Relaxed crystal structures

Mg2CdTeSe2 (P63mc), relaxed in r2SCAN+rVV10:
{"group": "P6_3mc", "cell": {"a": 4.348, "c": 21.175}, "sites": [["Cd", "2b", "1/3", "2/3", 0], ["Se", "2b", "1/3", "2/3", 0.125], ["Mg", "2b", "1/3", "2/3", 0.6583], ["Se", "2b", "1/3", "2/3", 0.7799], ["Mg", "2b", "1/3", "2/3", 0.3131], ["Te", "2b", "1/3", "2/3", 0.4454]]}

Mg2CdSe3 (P63mc), relaxed in r2SCAN+rVV10:
{"group": "P6_3mc", "cell": {"a": 4.244, "c": 20.645}, "sites": [["Cd", "2b", "1/3", "2/3", 0], ["Se", "2b", "1/3", "2/3", 0.1282], ["Mg", "2b", "1/3", "2/3", 0.6663], ["Se", "2b", "1/3", "2/3", 0.7909], ["Mg", "2b", "1/3", "2/3", 0.3294], ["Se", "2b", "1/3", "2/3", 0.454]]}
